Relaxed point defects in Cu2ZnSiTe2S2 (Fmm2)

Each is one defect in a periodic cell, named by the atoms that it adds and removes. Nearby atoms may have rearranged, and its site needn't be the most stable one. Unless it was free, the lattice is the bulk crystal's, which may come from another functional.

Cu in place of one Si atom (Cu13S12Si5Te12Zn6, charge -3), loosely relaxed in r2SCAN:
48
Lattice="-3.9277 8.046 5.5754 -3.9277 8.046 -5.5754 -7.8554 -8.046 0" pbc="T T T"
S -9.649 -0.005 -4.484
S -6.042 8.042 -4.473
S -9.968 4.041 -4.446
S -5.707 3.989 -4.449
Zn -7.836 4.031 -3.26
Zn -11.769 0.002 -3.223
Si -7.846 0 -3.239
Si -11.781 4.035 -3.194
Si -3.907 4.006 -3.187
Si -7.844 8.046 -3.239
Te -7.843 -1.962 -1.712
Te -7.844 1.97 -1.701
Te -7.853 6.084 -1.694
Te -7.865 10.006 -1.709
Te -11.796 2.072 -1.627
Te -3.934 2.06 -1.621
Te -11.777 5.979 -1.625
Te -3.913 5.972 -1.622
Cu -5.961 -6.02 -0.014
Cu -9.77 -1.992 0
Cu -5.919 -2.011 -0.024
Cu -9.794 2.005 -0.011
Cu -5.919 2.027 -0.009
Cu -1.929 2.047 -0.002
Cu -13.812 6.004 0.004
Cu -9.804 6.021 -0.011
Cu -5.934 6.057 0.021
Cu -5.968 10.042 0.005
Cu -9.829 10.057 -0.034
Cu -9.798 14.05 -0.015
S -9.799 0.009 1.03
S -9.646 -3.997 1.139
S -5.716 -0.009 1.089
S -9.629 4.006 1.113
S -6.049 4.035 1.122
S -9.963 8.05 1.102
S -5.874 8.047 1.057
S -6.036 12.041 1.149
Cu -11.755 -0.014 2.206
Zn -7.902 -0.021 2.272
Zn -7.779 8.045 2.294
Si -7.845 4.015 2.369
Zn -11.771 3.905 2.47
Zn -3.905 4.136 2.468
Te -11.792 1.891 3.945
Te -7.873 2.053 3.924
Te -7.857 5.968 3.932
Te -3.939 6.144 3.958

Cu in place of one Si atom (Cu13S12Si5Te12Zn6, charge -2, atomic moments summing to 0.8 μB), loosely relaxed in r2SCAN:
48
Lattice="-3.9277 8.046 5.5754 -3.9277 8.046 -5.5754 -7.8554 -8.046 0" pbc="T T T"
S -9.656 -0.011 -4.475
S -5.721 4.011 -4.462
S -6.04 8.049 -4.467
S -9.968 4.041 -4.438
Zn -11.768 0 -3.209
Si -7.852 -0.008 -3.235
Si -11.78 4.033 -3.188
Zn -7.847 4.034 -3.241
Si -3.917 4.016 -3.193
Si -7.846 8.056 -3.229
Te -7.809 -1.974 -1.71
Te -7.821 1.957 -1.677
Te -7.864 6.095 -1.68
Te -7.871 10.014 -1.682
Te -11.78 2.076 -1.615
Te -3.926 2.062 -1.635
Te -11.777 5.974 -1.618
Te -3.908 5.964 -1.614
Cu -5.966 -6.021 0.006
Cu -9.734 -2.018 -0.032
Cu -5.888 -2.007 -0.009
Cu -9.769 1.968 -0.007
Cu -5.89 2.024 -0.001
Cu -1.936 2.047 -0.002
Cu -13.836 6.01 -0.036
Cu -9.814 6.007 0.004
Cu -5.932 6.042 0.01
Cu -5.956 10.04 0.015
Cu -9.845 10.066 -0.023
S -9.786 -0.038 1.032
S -9.646 -4.007 1.14
S -5.718 -0.005 1.099
S -9.644 3.984 1.116
S -6.048 4.028 1.121
S -5.884 8.031 1.052
S -9.977 8.05 1.1
S -6.054 12.056 1.122
Cu -11.745 0.054 2.162
Zn -7.888 -0.023 2.295
Zn -7.805 8.056 2.281
Zn -11.804 3.912 2.445
Si -7.85 4.004 2.364
Zn -3.894 4.129 2.451
Te -7.883 2.055 3.933
Te -7.854 5.974 3.917
Te -3.954 6.196 3.92
Te -11.789 1.899 3.958
Cu -5.878 6.017 5.556

Zn in place of one S atom (Cu12S11Si6Te12Zn7, charge +2), loosely relaxed in r2SCAN:
48
Lattice="-3.9277 8.046 5.5754 -3.9277 8.046 -5.5754 -7.8554 -8.046 0" pbc="T T T"
Cu -5.971 6.007 -5.529
S -5.677 4.007 -4.479
S -9.977 4.131 -4.427
Si -7.62 -0.001 -3.343
Si -11.818 4.032 -3.234
Zn -7.762 4.03 -3.197
Si -3.902 3.999 -3.227
Si -8.03 8.051 -3.221
Zn -4.739 8.041 -2.859
Te -7.864 -1.915 -1.743
Te -7.815 1.912 -1.74
Te -11.656 2.056 -1.712
Te -3.847 5.976 -1.688
Te -7.838 6.102 -1.662
Te -7.785 9.998 -1.671
Te -3.933 2.089 -1.639
Te -11.677 6.002 -1.587
Cu -13.781 5.63 -0.294
Cu -5.962 -1.967 -0.057
Cu -5.767 10.022 -0.079
Cu -9.778 -1.976 -0.008
Cu -9.718 1.983 0.005
Cu -5.924 2.051 -0.025
Cu -2.03 2.055 0.036
Cu -5.835 6.028 -0.048
Cu -9.676 10.039 0.028
Cu -9.717 5.998 0.069
Zn -13.134 8.055 0.324
S -2.34 0.01 1.048
S -9.665 -3.985 1.091
S -9.895 0.004 1.116
S -5.857 0.026 1.078
S -9.618 3.961 1.12
S -6.034 4.048 1.102
S -9.682 8.032 1.109
S -5.623 8.026 1.085
S -5.977 11.973 1.141
Si -11.698 -0.015 2.344
Zn -3.927 4.019 2.346
Zn -7.861 0.023 2.376
Zn -11.7 3.993 2.397
Si -7.824 4.051 2.362
Zn -7.653 8.051 2.391
Te -7.866 5.974 3.943
Te -4.011 6.104 3.938
Te -11.809 1.891 3.984
Te -7.728 2.074 3.985
Cu -9.805 2.409 5.325

Zn in place of one S atom (Cu12S11Si6Te12Zn7, charge -2), loosely relaxed in r2SCAN:
48
Lattice="-3.9277 8.046 5.5754 -3.9277 8.046 -5.5754 -7.8554 -8.046 0" pbc="T T T"
S -6.138 8.035 -4.505
S -5.68 3.988 -4.419
S -9.982 4.183 -4.268
Zn -11.515 -0.311 -3.876
Si -7.526 0.004 -3.299
Si -3.886 3.964 -3.171
Si -7.892 8.08 -3.222
Si -11.818 3.998 -3.104
Zn -7.728 4.009 -3.093
Te -11.794 1.828 -1.899
Te -3.841 6.045 -1.784
Te -7.766 -1.919 -1.651
Te -7.9 10.076 -1.699
Te -7.808 1.914 -1.615
Te -3.951 1.999 -1.623
Te -7.873 6.145 -1.632
Te -11.935 5.952 -1.476
Cu -5.796 6.215 -0.153
Cu -6.201 -5.527 -0.131
Cu -9.792 -1.954 -0.066
Cu -9.949 2.033 -0.144
Cu -5.844 10.083 -0.143
Cu -2.032 -2.059 0.004
Cu -5.832 -1.955 0.013
Cu -2.028 2.045 0.039
Cu -9.859 6.037 -0.002
Cu -5.948 2.09 0.086
Cu -14.117 6.094 0.085
Cu -9.731 9.979 0.135
Zn -13.228 8.269 0.721
S -5.756 4.224 0.915
S -9.759 3.982 1.011
S -9.6 -3.975 1.085
S -9.902 0.053 1.098
S -5.659 8.118 1.087
S -6.067 12.082 1.079
S -5.816 0.047 1.181
S -9.53 7.966 1.214
Si -7.674 3.565 2.108
Zn -11.74 4.136 2.249
Zn -3.858 4.055 2.204
Si -11.712 0.047 2.312
Zn -7.907 0.022 2.517
Zn -7.596 7.808 2.543
Te -11.906 2.038 3.819
Te -4.032 6.116 3.803
Te -7.833 5.626 3.906
Te -8.001 1.758 4.462

Zn in place of one S atom (Cu12S11Si6Te12Zn7, charge -4), loosely relaxed in r2SCAN:
48
Lattice="-3.9277 8.046 5.5754 -3.9277 8.046 -5.5754 -7.8554 -8.046 0" pbc="T T T"
Cu -10.372 2.048 -5.279
S -9.832 4.082 -4.462
S -6.18 8.058 -4.476
S -5.704 3.994 -4.411
Zn -11.427 0.222 -3.875
Si -7.604 0.037 -3.306
Zn -7.815 3.981 -3.193
Si -7.944 8.078 -3.225
Si -3.929 4.01 -3.135
Si -11.677 4.095 -3.141
Te -3.848 6.175 -1.89
Te -11.868 1.974 -1.749
Te -7.895 6.127 -1.655
Te -7.976 10.08 -1.713
Te -7.793 -1.891 -1.632
Te -7.821 1.95 -1.583
Te -3.946 2.036 -1.582
Te -12.009 5.914 -1.344
Cu -5.766 6.195 -0.227
Cu -9.87 -1.965 -0.077
Cu -9.946 2.023 -0.083
Cu -5.978 10.042 -0.101
Cu -2.065 -2.038 0.033
Cu -5.847 -1.95 -0.001
Cu -1.962 2.064 0.049
Cu -9.86 6.082 0.017
Cu -5.944 2.061 0.111
Cu -14.121 5.907 0.124
Cu -9.825 9.99 0.108
Zn -13.171 7.98 0.624
S -5.78 4.222 0.891
S -9.764 4.015 1.047
S -9.616 -3.961 1.103
S -9.933 0.028 1.142
S -5.695 8.066 1.098
S -6.119 11.969 1.143
S -5.885 0.022 1.22
S -9.561 8.006 1.241
Si -7.711 3.579 2.156
Zn -3.871 4.09 2.181
Si -11.752 0.032 2.34
Zn -11.766 4.16 2.266
Zn -7.625 7.869 2.542
Zn -7.944 -0.031 2.673
Te -11.873 2.047 3.804
Te -4.041 6.105 3.848
Te -7.845 5.685 3.9
Te -8.137 1.762 4.518

Zn in place of one S atom (Cu12S11Si6Te12Zn7, charge -3, atomic moments summing to 0.5 μB), relaxed in r2SCAN:
48
Lattice="-3.9277 8.046 5.5754 -3.9277 8.046 -5.5754 -7.8554 -8.046 0" pbc="T T T"
Cu -10.422 2.043 -5.274
S -5.697 3.997 -4.416
S -9.987 4.075 -4.356
Zn -11.507 0.129 -3.875
Si -7.564 -0.018 -3.298
Zn -7.813 3.983 -3.17
Si -3.914 4.023 -3.153
Si -7.938 8.095 -3.221
Si -11.791 4.04 -3.11
Te -3.829 6.175 -1.884
Te -11.871 1.95 -1.745
Te -7.877 6.128 -1.67
Te -7.98 10.087 -1.693
Te -7.774 -1.921 -1.617
Te -7.831 1.919 -1.62
Te -3.954 2.055 -1.595
Te -11.917 5.948 -1.456
Cu -5.761 6.21 -0.225
Cu -9.851 -1.946 -0.08
Cu -9.932 2.032 -0.09
Cu -5.963 10.054 -0.085
Cu -5.854 -1.978 0.049
Cu -2.077 -2.036 0.039
Cu -1.977 2.077 0.032
Cu -14.029 5.88 -0.001
Cu -9.822 6.067 0.008
Cu -5.96 2.086 0.083
Cu -9.836 9.985 0.12
Zn -13.202 8.011 0.696
S -5.789 4.238 0.892
S -9.723 4.012 1.029
S -9.629 -3.95 1.109
S -9.934 0.042 1.13
S -2.258 0.027 1.081
S -5.696 8.071 1.101
S -6.078 12.004 1.14
S -5.87 0.041 1.207
S -9.544 7.989 1.237
Si -7.676 3.565 2.154
Zn -3.898 4.085 2.208
Si -11.75 0.042 2.335
Zn -11.705 4.15 2.272
Zn -7.938 0.072 2.614
Zn -7.621 7.853 2.57
Te -11.876 2.048 3.803
Te -7.859 5.66 3.925
Te -4.047 6.119 3.854
Te -8.163 1.763 4.561

Zn in place of one Te atom (Cu12S12Si6Te11Zn7, charge -2), relaxed in r2SCAN:
48
Lattice="-3.9277 8.046 5.5754 -3.9277 8.046 -5.5754 -7.8554 -8.046 0" pbc="T T T"
Cu -5.972 6.009 -5.537
S -5.912 3.971 -4.447
Si -7.861 -0.007 -3.269
Si -7.895 8.063 -3.287
Si -11.828 3.943 -3.164
Zn -8.032 3.972 -3.21
Si -4.115 4.018 -3.208
Zn -11.614 0.207 -3.077
Te -7.885 -2.096 -1.882
Zn -11.838 2.091 -1.727
Te -4.065 2.056 -1.65
Te -11.811 6.003 -1.663
Te -3.995 5.994 -1.728
Te -7.904 6.103 -1.703
Te -8.231 1.89 -1.614
Te -7.519 9.959 -1.62
Cu -9.831 -1.991 -0.159
Cu -6.032 -1.953 -0.098
Cu -6.134 2.034 -0.115
Cu -5.913 6.043 -0.058
Cu -9.63 10.076 -0.12
Cu -2.05 2.071 -0.037
Cu -13.776 6.038 -0.019
Cu -9.846 6.101 -0.031
Cu -10.582 2.124 0.35
Cu -5.207 10.172 0.36
S -9.67 -3.951 1.041
S -2.237 0.015 1.034
S -9.462 4.061 1.037
S -13.513 8.06 1.015
S -6.11 -3.955 1.053
S -10.026 -0.043 1.127
S -5.837 0.019 1.097
S -5.928 4.031 1.085
S -5.746 8.008 1.147
S -9.934 8.112 1.098
S -6.298 12.085 1.073
Zn -11.814 3.744 1.955
Zn -3.819 3.981 2.346
Si -7.738 4.063 2.319
Zn -7.923 0.008 2.378
Zn -7.86 8.036 2.357
Si -3.954 7.973 2.399
Te -11.803 1.93 3.926
Te -7.762 2.111 3.901
Te -7.882 5.982 3.923
Te -3.986 6.036 3.972
Cu -9.779 2.086 5.509

Zn in place of one Te atom (Cu12S12Si6Te11Zn7, charge -4), loosely relaxed in r2SCAN:
48
Lattice="-3.9277 8.046 5.5754 -3.9277 8.046 -5.5754 -7.8554 -8.046 0" pbc="T T T"
S -9.735 0 -4.519
S -10.041 4.052 -4.505
S -6.005 8.031 -4.539
S -5.808 3.989 -4.418
Si -7.971 -0.011 -3.301
Zn -7.98 3.957 -3.278
Si -7.757 8.054 -3.287
Si -11.78 3.928 -3.075
Si -4.031 4.058 -3.133
Zn -11.839 0.234 -2.999
Te -7.814 -2.102 -1.916
Te -8.203 1.917 -1.678
Te -7.858 6.067 -1.746
Te -7.493 9.968 -1.662
Zn -11.784 2.088 -1.562
Te -4.046 2.089 -1.58
Te -11.756 6.02 -1.607
Te -3.913 6.01 -1.574
Cu -9.644 -1.968 -0.094
Cu -5.982 -1.995 -0.063
Cu -6.136 2.095 -0.121
Cu -1.928 2.06 -0.057
Cu -9.582 10.108 -0.112
Cu -13.82 6.035 -0.045
Cu -9.789 6.05 -0.002
Cu -5.924 6.075 0.006
Cu -9.744 14.038 -0.014
Cu -10.563 1.962 0.581
Cu -5.167 9.991 0.552
S -9.386 0.007 1.026
S -9.587 -3.975 1.086
S -5.645 0.032 1.074
S -9.439 4.03 1.068
S -5.945 4.038 1.132
S -6.304 8.036 1.108
S -10.072 8.115 1.062
S -6.247 12.082 1.12
Si -3.948 7.966 1.778
Zn -11.807 3.732 2.066
Zn -7.62 0.03 2.405
Zn -3.771 4.035 2.408
Si -7.734 4.074 2.365
Zn -8.14 8.064 2.41
Te -11.784 1.81 3.808
Te -3.944 6.122 3.859
Te -7.731 2.137 3.963
Te -7.842 5.986 3.985
Cu -9.848 2.037 5.475

Zn in place of one Te atom (Cu12S12Si6Te11Zn7, charge -1, atomic moments summing to 0.6 μB), relaxed in r2SCAN:
48
Lattice="-3.9277 8.046 5.5754 -3.9277 8.046 -5.5754 -7.8554 -8.046 0" pbc="T T T"
S -9.67 0.036 -4.542
S -5.89 4 -4.444
Si -7.909 0.006 -3.254
Si -11.813 3.87 -3.273
Si -7.865 8.067 -3.253
Zn -11.81 0.195 -3.243
Zn -8.005 3.966 -3.198
Si -4.09 4.076 -3.215
Te -7.88 -2.074 -1.855
Zn -11.809 2.108 -1.675
Te -4.096 2.109 -1.656
Te -11.812 5.873 -1.655
Te -7.907 6.101 -1.689
Te -3.968 6.077 -1.71
Te -8.254 1.895 -1.597
Te -7.513 9.96 -1.6
Cu -9.81 -1.982 -0.133
Cu -6.002 -1.956 -0.087
Cu -6.146 2.028 -0.091
Cu -2.072 2.059 -0.083
Cu -5.909 6.045 -0.058
Cu -9.643 10.091 -0.099
Cu -2.032 -2.024 0.012
Cu -13.787 6.069 -0.026
Cu -9.862 6.107 -0.017
Cu -10.537 2.113 0.357
Cu -5.191 10.176 0.379
S -9.683 -3.977 1.02
S -6.083 -3.978 1.024
S -2.177 0.03 1.036
S -10.002 -0.046 1.149
S -5.782 0.015 1.097
S -5.94 4.034 1.088
S -9.478 4.067 1.053
S -9.987 8.116 1.107
S -6.257 12.109 1.082
S -5.75 8.016 1.151
Zn -11.792 3.779 2.014
Si -7.743 4.047 2.331
Zn -3.844 3.96 2.348
Zn -7.874 -0.077 2.394
Si -3.953 7.965 2.393
Zn -7.879 8.069 2.363
Te -11.808 1.923 3.911
Te -7.747 2.07 3.888
Te -7.879 5.984 3.915
Te -3.984 6.028 3.953
Cu -9.777 2.066 5.467

Zn in place of one Te atom (Cu12S12Si6Te11Zn7, charge -3, atomic moments summing to 0.6 μB), relaxed in r2SCAN:
48
Lattice="-3.9277 8.046 5.5754 -3.9277 8.046 -5.5754 -7.8554 -8.046 0" pbc="T T T"
Cu -5.966 5.997 -5.541
S -9.624 0.047 -4.547
S -6.087 8.044 -4.546
S -5.921 3.973 -4.422
Si -7.887 -0.001 -3.287
Si -7.932 8.207 -3.311
Si -11.802 3.933 -3.152
Zn -8.042 4.028 -3.179
Si -4.14 4.038 -3.159
Zn -11.867 0.205 -3.147
Te -7.923 -2.134 -1.961
Zn -11.864 2.057 -1.733
Te -4.006 6.021 -1.686
Te -7.886 6.175 -1.707
Te -8.26 1.901 -1.632
Te -4.07 2.05 -1.621
Te -11.818 6.001 -1.637
Te -7.302 10.03 -1.473
Cu -9.816 -2.006 -0.153
Cu -6.097 -2.042 -0.199
Cu -6.172 1.982 -0.117
Cu -9.533 10.091 -0.11
Cu -2.017 2.05 -0.042
Cu -5.924 6.022 -0.012
Cu -13.804 6.083 -0.005
Cu -9.82 6.106 -0.032
Cu -10.591 2.131 0.34
Cu -5.24 10.289 0.33
S -6.032 -0.082 0.937
S -9.647 -3.967 1.047
S -6.096 -3.969 1.046
S -9.404 4.05 1.036
S -10.044 -0.041 1.128
S -5.876 3.981 1.109
S -9.93 8.12 1.106
S -5.753 8.024 1.169
S -6.333 12.17 1.165
Zn -11.793 3.724 1.915
Zn -7.914 -0.035 2.315
Si -7.691 4.024 2.32
Zn -3.762 3.937 2.398
Zn -7.86 8.028 2.385
Si -3.965 7.978 2.404
Te -11.768 1.937 3.923
Te -7.689 2.065 3.895
Te -7.878 5.945 3.923
Te -3.989 6.034 3.959
Cu -9.722 2.084 5.49

Zn in place of one Cu atom (Cu11S12Si6Te12Zn7, charge +1), loosely relaxed in r2SCAN:
48
Lattice="-3.9277 8.046 5.5754 -3.9277 8.046 -5.5754 -7.8554 -8.046 0" pbc="T T T"
S -5.701 4.019 -4.478
S -6.072 8.041 -4.478
S -9.668 -0.021 -4.448
S -9.956 4.043 -4.447
Si -7.825 0.013 -3.207
Si -11.806 4.007 -3.208
Zn -7.759 4.033 -3.192
Si -3.907 4.026 -3.213
Si -7.867 8.039 -3.21
Zn -4.022 8.026 -3.192
Te -7.873 -1.936 -1.652
Te -11.79 2.064 -1.653
Te -3.948 2.075 -1.652
Te -11.778 5.954 -1.65
Te -7.836 9.993 -1.654
Te -7.856 1.953 -1.649
Te -3.928 5.964 -1.64
Te -7.869 6.099 -1.641
Cu -9.838 -2.009 0
Cu -5.907 -2.017 -0.027
Cu -9.837 2.016 -0.013
Cu -5.916 2.004 0.002
Cu -2.021 2.019 0.026
Cu -13.773 6.049 -0.028
Cu -9.837 6.027 -0.001
Cu -5.91 6.042 0
Cu -9.785 10.054 0.022
Cu -5.892 10.063 0
S -9.658 -4.025 1.1
S -9.961 0.01 1.101
S -5.731 -0.017 1.095
S -9.668 4.008 1.103
S -6.061 4.025 1.103
S -9.968 8.043 1.101
S -5.711 8.045 1.104
S -6.037 12.083 1.095
Zn -7.843 -0.063 2.316
Si -11.765 -0.031 2.34
Si -7.865 4.049 2.341
Zn -3.932 4.011 2.348
Zn -11.784 4.073 2.324
Zn -7.845 8.054 2.35
Te -11.859 1.962 3.894
Te -7.781 2.051 3.889
Te -7.854 5.976 3.922
Te -3.944 6.086 3.917
Zn -9.82 2.011 5.468
Cu -5.907 6.029 5.568

Zn in place of one Si atom (Cu12S12Si5Te12Zn7, charge -2), loosely relaxed in r2SCAN:
48
Lattice="-3.9277 8.046 5.5754 -3.9277 8.046 -5.5754 -7.8554 -8.046 0" pbc="T T T"
S -9.648 -0.006 -4.48
S -5.708 3.994 -4.453
S -6.046 8.046 -4.475
S -9.967 4.042 -4.445
Zn -7.834 4.028 -3.257
Zn -11.774 0.001 -3.221
Si -7.847 0.003 -3.236
Si -11.783 4.035 -3.2
Si -3.905 4.006 -3.197
Si -7.848 8.04 -3.235
Te -7.842 -1.956 -1.705
Te -7.841 1.968 -1.697
Te -7.862 6.08 -1.692
Te -7.869 9.994 -1.696
Te -11.792 2.075 -1.633
Te -3.939 2.061 -1.629
Te -11.772 5.979 -1.631
Te -3.917 5.969 -1.63
Cu -5.912 -6.022 0.002
Cu -9.778 -2.007 -0.018
Cu -5.916 -2.013 -0.019
Cu -9.792 2.011 -0.028
Cu -5.919 2.018 -0.007
Cu -1.962 2.044 0.008
Cu -13.778 6.016 0.004
Cu -9.809 6.024 -0.005
Cu -5.932 6.04 -0.007
Cu -9.83 10.058 -0.021
Cu -5.952 10.056 -0.015
Cu -9.82 14.059 -0.001
S -9.788 0.006 1.025
S -5.886 8.042 1.039
S -9.658 -4.001 1.139
S -5.717 -0.011 1.087
S -9.634 4.006 1.104
S -6.055 4.03 1.109
S -9.964 8.049 1.103
S -6.03 12.049 1.135
Zn -11.761 0.003 2.296
Zn -7.873 -0.017 2.294
Zn -7.803 8.045 2.312
Zn -11.764 3.947 2.421
Si -7.849 4.017 2.365
Zn -3.929 4.086 2.424
Te -7.86 2.057 3.919
Te -7.856 5.968 3.93
Te -11.782 1.963 3.984
Te -3.938 6.079 3.978

Si in place of one S atom (Cu12S11Si7Te12Zn6, charge -2), relaxed in r2SCAN:
48
Lattice="-3.9277 8.046 5.5754 -3.9277 8.046 -5.5754 -7.8554 -8.046 0" pbc="T T T"
Cu -5.893 6.039 -5.569
S -9.901 4.071 -4.474
S -5.738 4.013 -4.445
S -6.067 8.052 -4.437
Zn -11.605 0.009 -3.304
Si -7.929 -0.001 -3.307
Si -11.705 4.019 -3.194
Zn -7.85 3.963 -3.189
Si -3.944 4.029 -3.178
Si -7.871 8.047 -3.223
Te -7.822 -1.946 -1.659
Te -7.875 6.092 -1.662
Te -7.874 10.014 -1.673
Te -7.833 1.917 -1.622
Te -11.821 2.069 -1.62
Te -3.926 2.059 -1.624
Te -11.823 5.934 -1.594
Te -3.937 5.979 -1.626
Cu -5.94 -5.951 -0.005
Cu -9.801 -2.024 -0.03
Cu -5.894 -1.974 -0.009
Cu -9.837 2.016 -0.023
Cu -5.906 2.005 0.005
Cu -1.948 2.016 0.007
Cu -13.801 5.963 0.043
Cu -9.829 6.05 0.001
Cu -5.912 6.054 -0.019
Cu -5.946 10.025 0.002
Cu -9.848 10.05 -0.01
Si -13.646 8.061 0.864
S -9.602 -4.029 1.122
S -9.969 -0.006 1.108
S -5.774 0.001 1.141
S -9.639 4.02 1.105
S -6.009 4.042 1.07
S -5.723 8.028 1.114
S -9.887 8.055 1.135
S -6.105 12.022 1.113
Si -7.811 4.008 2.333
Zn -3.898 4.035 2.293
Zn -11.808 4.069 2.316
Si -11.768 -0.002 2.364
Zn -7.883 -0.021 2.427
Zn -7.856 8.037 2.355
Te -11.789 1.991 3.867
Te -7.9 2.102 3.936
Te -7.836 5.956 3.923
Te -3.932 6.069 3.895

Si in place of one S atom (Cu12S11Si7Te12Zn6, charge -1, atomic moments summing to 0.6 μB), relaxed in r2SCAN:
48
Lattice="-3.9277 8.046 5.5754 -3.9277 8.046 -5.5754 -7.8554 -8.046 0" pbc="T T T"
Cu -5.889 6.029 -5.573
S -5.726 4.013 -4.451
S -9.945 4.073 -4.467
S -6.093 8.056 -4.477
Zn -11.727 0.061 -3.38
Si -7.826 0.013 -3.312
Si -11.75 4.022 -3.198
Zn -7.851 3.973 -3.193
Si -3.932 4.037 -3.191
Si -7.878 8.043 -3.218
Te -7.84 -1.922 -1.664
Te -3.927 6.03 -1.681
Te -7.854 6.088 -1.66
Te -7.862 10.008 -1.677
Te -7.834 1.922 -1.632
Te -11.814 2.058 -1.645
Te -3.933 2.092 -1.616
Te -11.798 5.935 -1.59
Cu -5.96 -5.984 0.044
Cu -9.83 -2.01 -0.038
Cu -5.91 -1.973 -0.02
Cu -9.841 2.017 -0.026
Cu -5.917 2.003 0.012
Cu -1.956 2.03 -0.002
Cu -13.784 5.949 0.026
Cu -9.801 6.041 0.001
Cu -5.885 6.022 -0.019
Cu -5.933 10.009 -0.004
Cu -9.812 10.058 -0.009
Si -13.62 8.005 0.9
S -9.627 -4.012 1.106
S -9.959 0.003 1.112
S -5.776 -0.002 1.142
S -9.651 4.012 1.115
S -6.053 4.021 1.105
S -5.712 8.013 1.11
S -9.832 8.055 1.12
S -6.079 12.007 1.106
Zn -3.918 4.029 2.305
Zn -11.808 4.07 2.343
Si -11.762 -0.006 2.363
Zn -7.879 -0.022 2.422
Si -7.853 4.013 2.373
Zn -7.81 8.062 2.377
Te -11.789 1.979 3.882
Te -7.841 5.97 3.937
Te -3.936 6.066 3.895
Te -7.896 2.073 3.988

Si in place of one Cu atom (Cu11S12Si7Te12Zn6, charge +3), loosely relaxed in r2SCAN:
48
Lattice="-3.9277 8.046 5.5754 -3.9277 8.046 -5.5754 -7.8554 -8.046 0" pbc="T T T"
S -9.647 0.135 -4.538
S -9.94 3.878 -4.536
S -5.618 4.034 -4.49
S -6.172 8.02 -4.497
Si -7.725 0.083 -3.199
Si -11.9 3.938 -3.213
Zn -7.58 4.045 -3.179
Si -3.842 4.037 -3.205
Si -7.939 8.021 -3.196
Zn -4.252 8 -3.151
Te -7.891 -1.881 -1.666
Te -11.797 2.021 -1.657
Te -3.901 2.074 -1.662
Te -11.758 5.895 -1.679
Te -7.88 9.991 -1.656
Te -7.823 1.997 -1.638
Te -3.923 5.966 -1.631
Te -7.872 6.084 -1.635
Cu -9.831 2.023 -0.051
Cu -5.898 -2.105 -0.05
Cu -9.836 -1.967 0.011
Cu -5.882 1.969 0.015
Cu -9.841 5.993 -0.001
Cu -5.913 6.042 0.016
Cu -13.753 6.131 -0.042
Cu -5.903 10.095 -0.016
Cu -2.071 2.023 0.104
Cu -9.745 10.044 0.092
S -9.714 -3.999 1.095
S -5.791 -0.068 1.092
S -9.949 0.05 1.111
S -9.691 3.98 1.111
S -6.092 3.998 1.113
S -9.913 8.016 1.094
S -5.688 8.072 1.102
S -5.984 12.124 1.082
Si -11.75 -0.064 2.329
Zn -7.876 -0.121 2.309
Zn -11.765 4.142 2.315
Si -7.893 4.1 2.33
Zn -7.797 8.061 2.35
Zn -3.993 4.016 2.37
Te -7.849 5.992 3.925
Te -3.936 6.091 3.931
Te -11.917 1.972 3.968
Te -7.723 2.051 3.95
Si -9.811 2.001 5.405
Cu -5.904 6.024 5.563

Si in place of one Cu atom (Cu11S12Si7Te12Zn6, charge +2, atomic moments summing to 0.6 μB), loosely relaxed in r2SCAN:
48
Lattice="-3.9277 8.046 5.5754 -3.9277 8.046 -5.5754 -7.8554 -8.046 0" pbc="T T T"
S -9.642 -0.159 -4.49
S -5.664 4.021 -4.478
S -9.99 4.188 -4.483
S -6.123 8.035 -4.49
Si -7.799 -0.012 -3.229
Si -11.84 4.038 -3.232
Si -3.875 4.01 -3.208
Zn -7.694 4.062 -3.191
Zn -4.129 7.997 -3.187
Si -7.907 8.055 -3.207
Te -7.866 1.956 -1.699
Te -11.784 2.061 -1.714
Te -7.891 -1.926 -1.649
Te -3.92 2.074 -1.641
Te -11.77 5.945 -1.641
Te -3.932 5.951 -1.642
Te -7.862 6.115 -1.64
Te -7.857 9.994 -1.641
Cu -5.919 -1.903 -0.066
Cu -9.845 2.019 -0.06
Cu -9.852 -1.987 0.004
Cu -5.924 2.033 -0.04
Cu -2.006 2.026 0.05
Cu -13.754 5.929 -0.044
Cu -9.82 6.01 -0.002
Cu -5.907 6.051 0.014
Cu -5.874 10.032 -0.035
Si -13.719 10.051 0.009
Cu -9.786 10.048 0.05
S -9.694 -4.004 1.096
S -9.944 0.034 1.095
S -5.779 0.043 1.112
S -9.686 3.988 1.094
S -6.089 4.025 1.104
S -9.939 8.024 1.095
S -5.68 8.05 1.118
S -5.991 12.015 1.121
Si -11.732 -0.062 2.341
Zn -7.875 -0.081 2.326
Zn -3.968 4 2.347
Zn -11.746 4.08 2.347
Si -7.894 4.082 2.332
Zn -7.824 8.068 2.35
Te -7.789 2.064 3.939
Te -7.851 5.994 3.92
Te -3.939 6.069 3.924
Te -11.819 1.943 3.972
Cu -5.905 6.023 5.57
